Relaxed point defects in Ta5Al3C (P63/mcm)

Each is one defect in a periodic cell, named by the atoms that it adds and removes. Nearby atoms may have rearranged, and its site needn't be the most stable one. Unless it was free, the lattice is the bulk crystal's, which may come from another functional.

One interstitial Co atom (Al24C8CoTa40), relaxed in r2SCAN with the lattice free:
73
Lattice="-3.8649 6.7215 5.3722 3.8564 -6.7084 5.3487 11.6949 6.7807 -0.0013" pbc="T T T"
Ta 1.877 0.015 1.3
Ta -0.844 1.613 1.282
Al 1.625 2.783 1.276
Al 5.553 4.003 1.325
Al 8.545 6.803 1.327
Ta 10.822 5.247 1.357
C 0.172 0.045 2.616
Ta 3.861 2.275 2.625
Ta 7.934 4.459 2.647
Ta 11.482 2.574 2.734
Al 6.177 2.693 3.686
Ta 10.073 6.941 3.799
Al 13.96 2.833 3.929
Al 7.096 6.725 3.885
Al 6.213 -2.704 3.981
Ta 0.947 -1.5 4.024
Ta 8.7 -1.486 4.042
Ta 6.028 0.009 3.999
Al 3.24 0.061 4.038
Ta 0.987 1.638 3.972
Ta 8.69 1.645 3.995
Al -1.538 2.82 4.017
Al 2.359 4.024 4.037
Ta 4.825 5.174 4.003
Ta 2.13 6.763 3.982
Ta 4.853 8.292 3.986
Al 10.973 0.134 4.067
Al 10.023 4.198 4.316
Ta 3.885 -2.21 5.323
C 0.075 0.057 5.327
C 7.794 0.056 5.343
Ta 4.056 2.351 5.333
Ta 7.404 4.221 5.335
C 3.959 6.725 5.33
Ta 11.699 2.396 5.388
Ta 0.055 4.509 5.352
Co 8.721 6.007 5.431
C -3.772 6.762 5.373
Ta 7.901 8.836 5.389
Al 5.523 9.486 6.513
Al 4.633 0.034 6.621
Ta -0.851 1.555 6.623
Ta 5.795 6.732 6.634
Ta 3.064 8.28 6.621
Al 1.62 -2.695 6.716
Ta 6.897 -1.534 6.678
Ta 1.87 0.041 6.693
Ta 9.585 0.06 6.682
Ta 6.884 1.592 6.67
Al 1.659 2.788 6.65
Al 9.379 2.812 6.69
Al -2.263 3.963 6.67
Ta 3.023 5.237 6.681
Al 0.78 6.761 6.681
Ta 10.845 5.317 6.784
Al 5.414 4.028 6.958
Al 8.543 7.034 7.326
Ta 3.938 -2.181 8.012
C 7.782 0.035 8.011
C 0.058 0.061 8.042
Ta 3.9 2.218 8.035
Ta 11.719 2.338 8.034
Ta 0.042 4.522 8.024
Ta 7.823 4.583 8.011
C 3.973 6.781 8.019
Ta 0.924 1.627 9.334
Ta 0.936 -1.506 9.368
Al 3.205 0.031 9.388
Al 6.232 2.812 9.357
Al 10.144 4.025 9.413
Ta 9.986 6.796 9.524
Ta 3.931 2.292 10.693
Ta 7.82 4.577 10.688
